Relaxed structures: P21212 Pd7Se4(100) on Fm-3m ZrN(100)

2 cells of Pd7Se4(100) on 10 of ZrN(100), with [001] along [01-2]; the film is strained by −0.5% and −3.6% in the plane and +3.7% along its normal. The learned potential PET-MAD placed the film on the substrate, for up to three pairs of terminations. DFT then relaxed up to 6 Å on each side of the interface, with the rest of the substrate held and the rest of the film rigid, and the same atoms of each slab alone.

The interface (60 N, 56 Pd, 32 Se and 60 Zr atoms), relaxed in r2SCAN+rVV10:
208
Lattice="3.2387 9.716 0 -9.716 3.2387 0 0 0 40.32" pbc="T T F"
N -9.712 3.24 6.706
N -6.473 3.24 6.706
N -3.234 3.24 6.706
N 0.004 3.24 6.706
N -6.473 6.478 6.706
N -3.234 6.478 6.706
N 0.004 6.478 6.706
N -6.473 9.717 6.706
N -3.234 9.717 6.706
N 0.004 9.717 6.706
Zr -4.856 1.62 6.91
Zr -1.618 1.62 6.91
Zr -8.095 4.858 6.91
Zr -4.856 4.858 6.91
Zr -1.618 4.858 6.91
Zr -8.095 8.097 6.91
Zr -4.857 8.097 6.91
Zr -1.618 8.097 6.91
Zr 1.621 8.097 6.91
Zr -4.856 11.336 6.91
N -4.856 1.619 9.061
N -1.617 1.619 9.061
Zr -6.478 3.237 9.094
Zr -3.239 3.237 9.094
Zr -0.001 3.238 9.094
N -8.095 4.857 9.061
N -4.856 4.857 9.061
N -1.617 4.857 9.061
Zr -6.478 6.476 9.094
Zr -3.239 6.476 9.094
Zr -0.001 6.476 9.094
N -8.095 8.096 9.061
N -4.856 8.096 9.061
N -1.617 8.096 9.061
N 1.621 8.096 9.061
Zr -6.478 9.715 9.094
Zr -3.239 9.715 9.094
Zr 0 9.715 9.094
Zr 3.238 9.715 9.094
N -4.856 11.335 9.061
N 0 0 11.371
Zr -4.858 1.619 11.371
Zr -1.619 1.619 11.371
N -6.477 3.239 11.371
N -3.239 3.239 11.371
N 0 3.239 11.371
Zr -8.097 4.858 11.371
Zr -4.858 4.858 11.371
Zr -1.619 4.858 11.371
Zr 1.619 4.858 11.371
N -6.477 6.477 11.371
N -3.239 6.477 11.371
N 0 6.477 11.371
Zr -4.858 8.097 11.371
Zr -1.619 8.097 11.371
Zr 1.619 8.097 11.371
N -6.477 9.716 11.371
N -3.239 9.716 11.371
N 0 9.716 11.371
Zr -4.858 11.335 11.371
Zr 0 0 13.661
N -4.858 1.619 13.661
N -1.619 1.619 13.661
Zr -6.477 3.239 13.661
Zr -3.239 3.239 13.661
Zr 0 3.239 13.661
N -8.097 4.858 13.661
N -4.858 4.858 13.661
N -1.619 4.858 13.661
N 1.619 4.858 13.661
Zr -6.477 6.477 13.661
Zr -3.239 6.477 13.661
Zr 0 6.477 13.661
N -4.858 8.097 13.661
N -1.619 8.097 13.661
N 1.619 8.097 13.661
Zr -6.477 9.716 13.661
Zr -3.239 9.716 13.661
Zr 0 9.716 13.661
N -4.858 11.335 13.661
Zr -4.866 1.624 15.922
Zr -1.601 1.613 15.936
Zr -4.859 4.848 15.922
Zr -8.088 4.854 15.933
Zr -1.625 4.857 15.941
Zr 1.613 4.871 15.942
Zr -4.862 8.109 15.935
Zr -1.618 8.089 15.943
Zr -4.867 11.341 15.943
N -9.709 3.24 16.041
N -6.48 3.235 16.046
N -3.236 3.233 16.01
N -6.479 6.483 16.018
Zr 1.628 8.091 15.952
N -3.241 9.72 15.998
N 0.003 9.715 16.039
N 0.004 3.239 16.061
N -3.251 6.48 16.07
N 0.005 6.477 16.06
N -6.475 9.714 16.054
N -4.854 4.807 18.035
N -1.626 1.622 18.111
N -8.076 4.893 18.108
N -1.624 4.886 18.138
N -1.634 8.057 18.135
N 1.644 8.096 18.144
N -1.631 11.338 18.111
N -8.086 8.08 18.159
N -4.846 8.122 18.164
N -4.873 11.349 18.151
Zr -3.27 3.196 18.316
Zr -6.501 6.488 18.279
Zr -0.013 6.458 18.346
Zr -3.237 9.742 18.275
Zr 0.029 9.79 18.35
Zr -9.647 3.236 18.365
Zr 0.028 3.194 18.39
Zr -3.319 6.463 18.397
Zr -6.448 3.248 18.47
Zr -6.467 9.694 18.468
Pd -1.707 4.495 20.216
Pd 1.483 8.184 20.235
Pd -1.565 8.426 20.202
Se -5.184 5.83 20.62
Pd -0.577 1.006 20.852
Pd -4.278 3.571 20.873
Se -7.883 3.855 20.917
Pd 0.749 5.594 20.944
Se -3.518 10.133 20.876
Se -3.265 1.363 20.995
Se -6.518 8.894 21.217
Pd -7.529 6.417 21.282
Pd -5.677 11.308 21.499
Se -1.96 6.486 21.714
Pd -6.257 2.367 22.257
Pd -4.498 7.391 22.271
Pd -1.815 2.865 22.38
Pd -0.047 7.648 22.562
Se 1.965 8.939 22.715
Pd -1.553 9.884 22.679
Se 0.222 4.004 22.778
Pd -3.335 5.046 23.065
Pd -8.629 5.241 23.718
Pd -7.035 10.118 23.749
Se -5.227 3.814 23.895
Se -3.447 8.787 23.952
Pd -6.04 6.031 24.233
Pd -4.432 10.921 24.306
Pd -1.304 0.957 24.448
Pd 0.296 5.736 24.524
Se -0.541 10.459 25.039
Pd -3.01 3.172 25.145
Se -8.417 3.305 25.129
Se -6.765 8.134 25.107
Pd -1.371 8.067 25.133
Se -2.175 5.59 25.202
Pd -5.676 2.371 25.77
Pd -4.057 7.229 25.77
Pd 1.13 3.628 26.04
Pd 2.749 8.486 26.04
Se -0.897 2.398 26.376
Se 0.723 7.256 26.376
Pd -7.001 4.668 26.51
Pd -5.381 9.525 26.51
Pd -1.676 4.478 27.37
Pd -0.057 9.336 27.37
Se -5.138 5.882 27.485
Se -3.518 10.74 27.485
Pd -4.263 3.701 27.861
Pd -2.643 8.559 27.861
Pd -0.875 0.704 28.114
Pd 0.745 5.562 28.114
Se -3.436 1.626 28.703
Pd -7.326 6.532 28.713
Se -1.817 6.484 28.703
Pd -5.707 11.39 28.713
Se -8.15 4.124 28.771
Se -6.531 8.982 28.771
Pd -6.227 2.542 29.326
Pd -4.608 7.4 29.326
Pd -1.636 2.874 29.665
Pd -0.017 7.732 29.665
Se 0.384 4.068 30.076
Pd -3.241 5.116 30.068
Se 2.003 8.926 30.076
Pd -1.621 9.974 30.068
Se -5.167 3.94 30.996
Se -3.547 8.798 30.996
Pd -8.649 5.119 31.057
Pd -7.029 9.977 31.057
Pd -6.082 6.123 31.23
Pd -4.462 10.981 31.23
Pd -1.386 0.987 31.788
Pd 0.233 5.845 31.788
Pd -3.01 3.303 32.247
Pd -1.39 8.161 32.247
Se -2.289 5.692 32.316
Se -0.669 10.55 32.316
Se -8.235 3.194 32.667
Se -6.616 8.052 32.667
Pd -5.775 2.369 32.763
Pd -4.156 7.227 32.763
Pd 0.982 3.65 33.128
Pd 2.601 8.508 33.128
Pd -6.849 4.978 33.495
Pd -5.23 9.836 33.495
Se -1.084 2.553 33.596
Se 0.535 7.411 33.596

The strained slab of P21212 Pd7Se4(100) alone (56 Pd and 32 Se atoms), relaxed in r2SCAN+rVV10:
88
Lattice="3.2387 9.716 0 -9.716 3.2387 0 0 0 26.88" pbc="T T F"
Se -5.363 5.871 6.754
Se -3.743 10.729 6.754
Pd -1.678 4.203 6.859
Pd -0.059 9.061 6.859
Pd -4.359 3.745 7.224
Pd -2.739 8.603 7.224
Pd -0.894 0.62 7.549
Pd 0.726 5.478 7.549
Se -3.414 1.557 7.758
Se -1.795 6.415 7.758
Se -8.199 4.058 8.094
Se -6.58 8.916 8.094
Pd -7.307 6.388 8.164
Pd -5.688 11.246 8.164
Pd -6.244 2.434 8.566
Pd -4.624 7.292 8.566
Pd -1.738 2.73 9.056
Pd -0.119 7.588 9.056
Pd -3.249 5.061 9.298
Pd -1.63 9.919 9.298
Se 0.273 3.96 9.377
Se 1.893 8.818 9.377
Se -5.115 3.774 10.307
Pd -8.58 5.13 10.345
Se -3.496 8.632 10.307
Pd -6.96 9.988 10.345
Pd -5.956 5.971 10.724
Pd -4.336 10.829 10.724
Pd -1.323 0.87 11.031
Pd 0.297 5.728 11.031
Pd -3.014 3.185 11.615
Se -2.205 5.59 11.584
Pd -1.395 8.043 11.615
Se -0.586 10.448 11.584
Se -8.319 3.167 11.69
Se -6.7 8.025 11.69
Pd -5.667 2.362 12.27
Pd -4.047 7.22 12.27
Pd 1.14 3.619 12.54
Pd 2.759 8.477 12.54
Se -0.887 2.389 12.876
Se 0.732 7.247 12.876
Pd -6.991 4.659 13.01
Pd -5.371 9.517 13.01
Pd -1.666 4.469 13.87
Pd -0.047 9.327 13.87
Se -5.128 5.873 13.986
Se -3.508 10.731 13.986
Pd -4.253 3.692 14.361
Pd -2.633 8.55 14.361
Pd -0.865 0.695 14.614
Pd 0.755 5.553 14.614
Se -3.426 1.617 15.203
Pd -7.316 6.523 15.213
Se -1.807 6.474 15.203
Pd -5.697 11.381 15.213
Se -8.14 4.115 15.271
Se -6.521 8.973 15.271
Pd -6.218 2.533 15.826
Pd -4.598 7.391 15.826
Pd -1.626 2.865 16.166
Pd -0.007 7.723 16.166
Se 0.394 4.059 16.577
Pd -3.231 5.107 16.568
Se 2.013 8.917 16.577
Pd -1.611 9.965 16.568
Se -5.157 3.931 17.496
Se -3.537 8.789 17.496
Pd -8.639 5.11 17.558
Pd -7.02 9.968 17.558
Pd -6.072 6.114 17.73
Pd -4.453 10.972 17.73
Pd -1.376 0.978 18.288
Pd 0.243 5.836 18.288
Pd -3 3.294 18.747
Pd -1.38 8.152 18.747
Se -2.279 5.683 18.816
Se -0.659 10.541 18.816
Se -8.225 3.185 19.167
Se -6.606 8.043 19.167
Pd -5.765 2.36 19.263
Pd -4.146 7.218 19.263
Pd 0.992 3.64 19.628
Pd 2.611 8.498 19.628
Pd -6.839 4.969 19.995
Pd -5.22 9.827 19.995
Se -1.074 2.544 20.096
Se 0.545 7.402 20.096

The interface (60 N, 56 Pd, 32 Se and 60 Zr atoms), relaxed in r2SCAN+rVV10:
208
Lattice="3.2387 9.716 0 -9.716 3.2387 0 0 0 40.32" pbc="T T F"
N -9.712 3.24 6.599
N -6.473 3.24 6.599
N -3.234 3.24 6.599
N 0.004 3.24 6.599
N -6.473 6.478 6.599
N -3.234 6.478 6.599
N 0.004 6.478 6.599
N -6.473 9.717 6.599
N -3.234 9.717 6.599
N 0.004 9.717 6.599
Zr -4.856 1.62 6.802
Zr -1.618 1.62 6.802
Zr -8.095 4.858 6.802
Zr -4.856 4.858 6.802
Zr -1.618 4.858 6.802
Zr -8.095 8.097 6.802
Zr -4.857 8.097 6.802
Zr -1.618 8.097 6.802
Zr 1.621 8.097 6.802
Zr -4.856 11.336 6.802
N -4.856 1.619 8.954
N -1.617 1.619 8.954
Zr -6.478 3.237 8.987
Zr -3.239 3.237 8.987
Zr -0.001 3.238 8.987
N -8.095 4.857 8.954
N -4.856 4.857 8.954
N -1.617 4.857 8.954
Zr -6.478 6.476 8.987
Zr -3.239 6.476 8.987
Zr -0.001 6.476 8.987
N -8.095 8.096 8.954
N -4.856 8.096 8.954
N -1.617 8.096 8.954
N 1.621 8.096 8.954
Zr -6.478 9.715 8.987
Zr -3.239 9.715 8.987
Zr 0 9.715 8.987
Zr 3.238 9.715 8.987
N -4.856 11.335 8.954
N 0 0 11.263
Zr -4.858 1.619 11.263
Zr -1.619 1.619 11.263
N -6.477 3.239 11.263
N -3.239 3.239 11.263
N 0 3.239 11.263
Zr -8.097 4.858 11.263
Zr -4.858 4.858 11.263
Zr -1.619 4.858 11.263
Zr 1.619 4.858 11.263
N -6.477 6.477 11.263
N -3.239 6.477 11.263
N 0 6.477 11.263
Zr -4.858 8.097 11.263
Zr -1.619 8.097 11.263
Zr 1.619 8.097 11.263
N -6.477 9.716 11.263
N -3.239 9.716 11.263
N 0 9.716 11.263
Zr -4.858 11.335 11.263
Zr 0 0 13.553
N -4.858 1.619 13.553
N -1.619 1.619 13.553
Zr -6.477 3.239 13.553
Zr -3.239 3.239 13.553
Zr 0 3.239 13.553
N -8.097 4.858 13.553
N -4.858 4.858 13.553
N -1.619 4.858 13.553
N 1.619 4.858 13.553
Zr -6.477 6.477 13.553
Zr -3.239 6.477 13.553
Zr 0 6.477 13.553
N -4.858 8.097 13.553
N -1.619 8.097 13.553
N 1.619 8.097 13.553
Zr -6.477 9.716 13.553
Zr -3.239 9.716 13.553
Zr 0 9.716 13.553
N -4.858 11.335 13.553
Zr -4.872 1.629 15.811
Zr -1.604 1.607 15.822
Zr -8.081 4.846 15.827
Zr -4.871 4.848 15.831
Zr -1.625 4.837 15.808
Zr -8.081 8.092 15.823
Zr -4.854 8.104 15.824
Zr -1.622 8.101 15.807
Zr 1.63 8.096 15.812
Zr -4.859 11.344 15.828
N -9.709 3.238 15.942
N -6.48 3.236 15.946
N -3.237 3.229 15.905
N -3.242 6.473 15.94
N 0 6.471 15.907
N -3.236 9.718 15.925
N -0.004 9.721 15.937
N 0.01 3.233 15.952
N -6.476 6.477 15.954
N -6.47 9.711 15.957
N 1.618 8.066 17.95
N -4.847 1.626 18.015
N -1.597 1.585 18.048
N -4.865 4.829 18.014
N -1.624 4.881 17.987
N -4.862 8.118 18.033
N -1.63 8.103 17.965
N -4.851 11.318 18.038
N -8.107 4.836 18.062
N 1.618 4.872 18.08
Zr -0.004 0.019 18.242
Zr -3.245 3.191 18.199
Zr 0.03 3.226 18.193
Zr -3.196 6.506 18.176
Zr -0.006 6.45 18.183
Zr -6.45 9.717 18.206
Zr -0.055 9.736 18.163
Zr -6.488 3.185 18.307
Zr -6.482 6.492 18.251
Zr -3.202 9.75 18.251
Pd 1.555 8.139 19.981
Pd -1.591 4.522 20.064
Pd -4.797 4.867 20.09
Pd -4.646 8.118 20.121
Pd -7.901 4.987 20.18
Se -0.902 7.281 20.719
Se -3.075 2.633 20.852
Pd -7.213 7.532 20.933
Pd -2.107 9.41 20.855
Se -3.155 11.624 20.953
Pd -5.756 12.28 20.959
Pd -0.719 1.694 21.722
Se 0.182 4.057 21.826
Se -4.18 6.47 21.879
Pd 1.012 6.472 22.079
Pd -4.709 10.081 22.108
Se 1.795 9.01 22.177
Pd -6.227 5.428 22.535
Pd -1.795 5.774 22.494
Pd -0.137 10.536 22.476
Pd -4.768 3.104 22.734
Se -8.2 4.114 22.852
Se -6.542 8.878 22.986
Pd -3.099 8.172 23.174
Pd 0.72 2.846 24.035
Se -2.875 4.218 24.071
Pd 2.479 7.696 24.14
Se -1.146 9.143 24.155
Pd -1.912 2.079 24.493
Pd -0.268 6.949 24.533
Pd -4.859 12.024 24.614
Pd -6.561 7.176 24.732
Se -5.686 2.536 25.17
Pd -4.883 4.906 25.325
Se 0.475 4.843 25.376
Se -4.087 7.373 25.393
Se 2.11 9.726 25.433
Pd -3.251 9.8 25.458
Pd -2.21 5.722 26.001
Pd -0.591 10.58 26.001
Pd -9.015 4.461 26.268
Pd -7.395 9.319 26.268
Se -6.983 5.686 26.613
Se -5.364 10.544 26.613
Pd -0.885 3.423 26.741
Pd 0.734 8.281 26.741
Pd -6.201 3.606 27.61
Pd -4.582 8.464 27.61
Se -2.74 2.204 27.716
Se -1.121 7.062 27.716
Pd -3.615 4.381 28.097
Pd -1.995 9.239 28.097
Pd -7.01 7.379 28.343
Pd -5.39 12.237 28.343
Se -4.428 6.456 28.933
Se -2.809 11.314 28.933
Pd -0.557 1.57 28.953
Se 0.245 3.993 28.977
Pd 1.063 6.428 28.953
Se 1.864 8.851 28.977
Pd -1.642 5.568 29.6
Pd -0.023 10.426 29.6
Pd -6.238 5.217 29.882
Pd -4.619 10.075 29.882
Pd -4.648 2.969 30.302
Se -8.257 4.027 30.289
Pd -3.029 7.827 30.302
Se -6.638 8.885 30.289
Pd 0.761 2.993 31.239
Se -2.685 4.082 31.217
Pd 2.38 7.851 31.239
Se -1.066 8.94 31.217
Pd -1.69 1.964 31.631
Pd -0.071 6.822 31.631
Pd -6.513 7.077 31.983
Pd -4.894 11.935 31.983
Pd -4.891 4.753 32.448
Pd -3.271 9.61 32.448
Se -5.626 2.369 32.544
Se -4.007 7.227 32.544
Se 0.262 4.768 32.902
Pd -2.119 5.704 32.886
Se 1.882 9.626 32.902
Pd -0.499 10.562 32.886
Pd -8.991 4.433 33.214
Pd -7.372 9.29 33.214
Se -6.885 5.46 33.734
Se -5.266 10.318 33.734

The strained slab of P21212 Pd7Se4(100) alone (56 Pd and 32 Se atoms), relaxed in r2SCAN+rVV10:
88
Lattice="3.2387 9.716 0 -9.716 3.2387 0 0 0 26.88" pbc="T T F"
Se -8.172 5.738 6.585
Se -2.149 2.48 6.937
Pd -6.294 4.08 7.103
Se -0.773 6.868 7.069
Pd -0.194 4.253 7.178
Pd -4.468 8.862 7.251
Pd 1.591 6.723 7.422
Pd -3.457 4.398 7.486
Pd -1.711 9.14 7.539
Pd -6.927 7.423 7.759
Se -2.754 11.395 7.816
Pd -5.244 12.277 7.838
Se -4.342 6.597 8.101
Pd -0.219 1.704 8.234
Se 2.08 8.908 8.373
Pd 0.283 10.671 8.747
Pd -1.673 5.719 8.975
Pd -6.019 5.378 9.375
Pd -4.322 10.33 9.421
Pd -4.605 3.001 9.497
Pd 0.937 5.275 9.505
Se -6.316 8.956 9.618
Se -8.044 4.153 9.745
Pd -2.945 7.987 9.668
Se -1.046 9.318 10.471
Se -2.768 4.279 10.607
Pd 2.398 7.735 10.587
Pd 0.749 2.899 10.721
Pd -1.866 2.111 11.034
Pd -0.333 7.117 11.078
Pd -6.46 7.209 11.328
Pd -4.886 12.08 11.362
Se -5.624 2.492 11.882
Pd -4.815 4.89 11.938
Se -3.988 7.365 11.925
Se 2.112 9.729 11.94
Se 0.429 4.975 11.975
Pd -3.178 9.769 11.963
Pd -2.177 5.714 12.572
Pd -0.557 10.572 12.572
Pd -8.981 4.454 12.84
Pd -7.362 9.312 12.84
Se -6.949 5.678 13.184
Se -5.33 10.536 13.184
Pd -0.852 3.415 13.313
Pd 0.768 8.273 13.313
Pd -6.167 3.599 14.181
Pd -4.548 8.457 14.181
Se -2.706 2.196 14.287
Se -1.087 7.054 14.287
Pd -3.581 4.374 14.668
Pd -1.961 9.232 14.668
Pd -6.976 7.371 14.914
Pd -5.356 12.229 14.914
Pd -0.523 1.562 15.525
Se 0.278 3.986 15.548
Se -4.395 6.448 15.504
Pd 1.096 6.42 15.525
Se 1.898 8.844 15.548
Se -2.775 11.306 15.504
Pd -1.609 5.56 16.171
Pd 0.011 10.418 16.171
Pd -6.205 5.209 16.453
Pd -4.585 10.067 16.453
Pd -4.614 2.962 16.873
Se -8.223 4.019 16.861
Pd -2.995 7.82 16.873
Se -6.604 8.877 16.861
Pd 0.794 2.985 17.811
Se -2.652 4.075 17.788
Pd 2.414 7.843 17.811
Se -1.032 8.933 17.788
Pd -1.657 1.956 18.202
Pd -0.037 6.814 18.202
Pd -6.479 7.069 18.555
Pd -4.86 11.927 18.555
Pd -4.857 4.745 19.02
Pd -3.238 9.603 19.02
Se -5.593 2.361 19.115
Se -3.973 7.219 19.115
Se 0.296 4.76 19.473
Pd -2.085 5.696 19.457
Se 1.915 9.618 19.473
Pd -0.466 10.554 19.457
Pd -8.957 4.425 19.786
Pd -7.338 9.283 19.786
Se -6.851 5.452 20.305
Se -5.232 10.31 20.305

The interface (60 N, 56 Pd, 32 Se and 60 Zr atoms), relaxed in r2SCAN+rVV10:
208
Lattice="3.2387 9.716 0 -9.716 3.2387 0 0 0 40.96" pbc="T T F"
N -9.712 3.24 6.809
N -6.473 3.24 6.809
N -3.234 3.24 6.809
N 0.004 3.24 6.809
N -6.473 6.478 6.809
N -3.234 6.478 6.809
N 0.004 6.478 6.809
N -6.473 9.717 6.809
N -3.234 9.717 6.809
N 0.004 9.717 6.809
Zr -4.856 1.62 7.013
Zr -1.618 1.62 7.013
Zr -8.095 4.858 7.013
Zr -4.856 4.858 7.013
Zr -1.618 4.858 7.013
Zr -8.095 8.097 7.013
Zr -4.857 8.097 7.013
Zr -1.618 8.097 7.013
Zr 1.621 8.097 7.013
Zr -4.856 11.336 7.013
N -4.856 1.619 9.164
N -1.617 1.619 9.164
Zr -6.478 3.237 9.197
Zr -3.239 3.237 9.197
Zr -0.001 3.238 9.197
N -8.095 4.857 9.164
N -4.856 4.857 9.164
N -1.617 4.857 9.164
Zr -6.478 6.476 9.197
Zr -3.239 6.476 9.197
Zr -0.001 6.476 9.197
N -8.095 8.096 9.164
N -4.856 8.096 9.164
N -1.617 8.096 9.164
N 1.621 8.096 9.164
Zr -6.478 9.715 9.197
Zr -3.239 9.715 9.197
Zr 0 9.715 9.197
Zr 3.238 9.715 9.197
N -4.856 11.335 9.164
N 0 0 11.474
Zr -4.858 1.619 11.474
Zr -1.619 1.619 11.474
N -6.477 3.239 11.474
N -3.239 3.239 11.474
N 0 3.239 11.474
Zr -8.097 4.858 11.474
Zr -4.858 4.858 11.474
Zr -1.619 4.858 11.474
Zr 1.619 4.858 11.474
N -6.477 6.477 11.474
N -3.239 6.477 11.474
N 0 6.477 11.474
Zr -4.858 8.097 11.474
Zr -1.619 8.097 11.474
Zr 1.619 8.097 11.474
N -6.477 9.716 11.474
N -3.239 9.716 11.474
N 0 9.716 11.474
Zr -4.858 11.335 11.474
Zr 0 0 13.764
N -4.858 1.619 13.764
N -1.619 1.619 13.764
Zr -6.477 3.239 13.764
Zr -3.239 3.239 13.764
Zr 0 3.239 13.764
N -8.097 4.858 13.764
N -4.858 4.858 13.764
N -1.619 4.858 13.764
N 1.619 4.858 13.764
Zr -6.477 6.477 13.764
Zr -3.239 6.477 13.764
Zr 0 6.477 13.764
N -4.858 8.097 13.764
N -1.619 8.097 13.764
N 1.619 8.097 13.764
Zr -6.477 9.716 13.764
Zr -3.239 9.716 13.764
Zr 0 9.716 13.764
N -4.858 11.335 13.764
Zr -8.102 4.847 16.038
Zr -4.848 4.853 16.034
Zr 1.608 4.863 16.028
Zr -4.846 8.119 16.035
Zr -1.628 8.102 16.037
Zr 1.606 8.106 16.038
Zr -4.862 11.334 16.042
Zr -1.628 11.333 16.045
Zr -1.639 1.627 16.052
N -6.482 3.245 16.141
N -3.235 3.247 16.127
Zr -1.623 4.87 16.05
N -6.476 6.481 16.106
N -3.242 6.479 16.148
N -6.484 9.723 16.128
N -3.247 9.723 16.136
N 3.224 9.713 16.138
N -0.005 3.24 16.16
N -0.007 6.482 16.163
N -0.009 9.719 16.151
N -4.847 1.655 18.2
N -4.853 4.832 18.201
N 1.604 4.817 18.245
N -4.867 8.136 18.216
N -1.635 8.099 18.191
N -4.891 11.401 18.193
N -1.613 1.624 18.277
N -1.599 4.849 18.3
N -8.122 4.864 18.255
N 1.601 8.122 18.298
Zr -6.453 3.203 18.439
Zr 0.02 3.257 18.387
Zr -6.448 6.498 18.371
Zr -6.517 9.702 18.412
Zr -0.069 9.687 18.439
Zr 3.215 9.686 18.441
Zr -3.248 3.291 18.5
Zr -3.249 6.53 18.476
Zr 0.008 6.482 18.492
Zr -3.281 9.699 18.647
Pd -2.08 1.584 20.447
Pd -7.592 5.068 20.454
Se -3.323 11.312 20.828
Se -5.474 6.235 20.863
Pd -5.568 10.293 20.869
Se -2.878 8.104 20.988
Pd -1.172 9.862 21.004
Se 1.927 5.985 21.082
Pd -0.575 7.12 21.097
Se 0.145 0.537 21.163
Se -3.784 3.277 21.18
Pd -3.03 5.616 21.166
Pd -0.177 2.883 21.948
Pd -6.489 3.448 22.335
Pd -5.045 8.093 22.35
Pd 1.569 7.981 22.413
Se -0.925 5.091 22.597
Pd -7.528 7.196 22.635
Se 0.633 10.118 22.761
Pd -5.648 12.032 22.973
Pd -2.873 4.133 23.645
Pd -1.266 9.005 23.699
Se -6.625 5.238 23.886
Se -4.927 9.931 23.927
Pd -2.911 11.163 24.228
Pd -4.535 6.306 24.285
Pd -1.631 1.847 24.416
Pd -0.045 6.62 24.365
Se -4.291 2.716 25.02
Se -2.639 7.544 25.036
Se -7.896 8.288 25.027
Se -9.509 3.45 25.136
Pd -8.674 5.88 25.091
Pd -7.068 10.705 25.112
Pd -7.018 3.63 25.707
Pd -5.396 8.461 25.762
Pd -1.993 5.446 25.978
Pd -0.374 10.304 25.978
Se -1.11 3.246 26.314
Se 0.509 8.104 26.314
Pd -4.581 4.638 26.448
Pd -2.962 9.496 26.448
Pd 0.761 4.442 27.308
Pd 2.381 9.3 27.308
Se -5.343 6.727 27.423
Se -3.724 11.585 27.423
Pd -7.352 5.508 27.799
Pd -5.732 10.366 27.799
Pd -2.144 1.904 28.052
Pd -0.525 6.762 28.052
Se -4.035 3.519 28.688
Se -9.197 4.26 28.683
Pd -3.237 5.945 28.684
Se -2.415 8.377 28.688
Se -7.578 9.118 28.683
Pd -1.617 10.803 28.684
Pd -6.505 3.408 29.311
Pd -4.885 8.266 29.311
Pd -0.224 3.117 29.619
Pd 1.396 7.975 29.619
Se -1.101 5.317 29.966
Pd -7.31 7.116 30.04
Se 0.518 10.175 29.966
Pd -5.691 11.974 30.04
Pd -2.974 4.008 30.889
Pd -1.355 8.866 30.889
Se -6.473 5.077 31.109
Se -4.853 9.935 31.109
Pd -4.431 6.375 31.23
Pd -2.811 11.233 31.23
Pd -1.712 1.767 31.791
Pd -0.093 6.625 31.791
Se -9.513 3.37 32.193
Se -7.893 8.228 32.193
Pd -8.67 5.854 32.296
Pd -7.051 10.712 32.296
Se -4.194 2.402 32.467
Se -2.574 7.26 32.467
Pd -7.181 3.422 32.751
Pd -5.562 8.28 32.751
Pd -4.774 4.586 33.182
Pd -2.091 4.999 33.234
Pd -3.154 9.444 33.182
Pd -0.472 9.857 33.234
Se -0.89 2.949 33.911
Se 0.729 7.807 33.911
Pd 0.417 5.167 34.153
Pd 2.036 10.025 34.153

The strained slab of P21212 Pd7Se4(100) alone (56 Pd and 32 Se atoms), relaxed in r2SCAN+rVV10:
88
Lattice="3.2387 9.716 0 -9.716 3.2387 0 0 0 26.88" pbc="T T F"
Se -5.339 6.525 6.535
Se -3.72 11.383 6.535
Pd -7.446 5.461 7.009
Pd -5.826 10.319 7.008
Se 0.175 0.937 7.312
Pd -2.224 1.91 7.319
Se 1.795 5.795 7.312
Pd -0.605 6.768 7.32
Se -4.099 3.431 7.777
Pd -3.363 5.816 7.822
Se -2.48 8.289 7.777
Pd -1.744 10.674 7.822
Pd -6.61 3.303 8.273
Pd -4.991 8.161 8.273
Pd -0.165 3.005 8.568
Pd 1.454 7.864 8.568
Se -1.106 5.144 9.011
Pd -7.421 7.234 8.958
Se 0.513 10.002 9.011
Pd -5.801 12.092 8.957
Pd -3.074 4.08 9.986
Se -6.655 5.098 9.971
Pd -1.455 8.938 9.985
Se -5.036 9.956 9.971
Pd -4.656 6.334 10.386
Pd -3.037 11.192 10.386
Pd -1.715 1.785 10.636
Pd -0.096 6.643 10.636
Se -9.528 3.43 11.224
Se -7.908 8.288 11.224
Se -4.44 2.66 11.334
Pd -8.699 5.869 11.253
Se -2.821 7.518 11.334
Pd -7.08 10.727 11.253
Pd -7.063 3.631 11.912
Pd -5.444 8.489 11.912
Pd -2.036 5.455 12.181
Pd -0.417 10.313 12.181
Se -1.153 3.255 12.517
Se 0.466 8.113 12.517
Pd -4.624 4.647 12.651
Pd -3.005 9.505 12.651
Pd 0.719 4.452 13.511
Pd 2.338 9.31 13.511
Se -5.386 6.736 13.626
Se -3.767 11.594 13.626
Pd -7.394 5.517 14.002
Pd -5.775 10.375 14.002
Pd -2.187 1.913 14.255
Pd -0.568 6.771 14.255
Se -4.077 3.528 14.891
Se -9.24 4.269 14.885
Pd -3.279 5.954 14.887
Se -2.458 8.386 14.891
Se -7.621 9.127 14.885
Pd -1.66 10.812 14.887
Pd -6.548 3.417 15.513
Pd -4.928 8.275 15.513
Pd -0.266 3.126 15.822
Pd 1.353 7.984 15.822
Se -1.144 5.326 16.169
Pd -7.353 7.125 16.242
Se 0.475 10.184 16.169
Pd -5.734 11.983 16.242
Pd -3.017 4.017 17.092
Pd -1.397 8.875 17.092
Se -6.515 5.086 17.312
Se -4.896 9.944 17.312
Pd -4.473 6.384 17.433
Pd -2.854 11.242 17.433
Pd -1.755 1.776 17.993
Pd -0.135 6.634 17.993
Se -9.556 3.379 18.396
Se -7.936 8.237 18.396
Pd -8.713 5.863 18.499
Pd -7.094 10.721 18.499
Se -4.236 2.412 18.67
Se -2.617 7.269 18.67
Pd -7.224 3.431 18.954
Pd -5.605 8.289 18.954
Pd -4.816 4.595 19.384
Pd -2.134 5.008 19.437
Pd -3.197 9.453 19.384
Pd -0.515 9.866 19.437
Se -0.933 2.958 20.114
Se 0.686 7.816 20.114
Pd 0.374 5.176 20.355
Pd 1.993 10.034 20.355
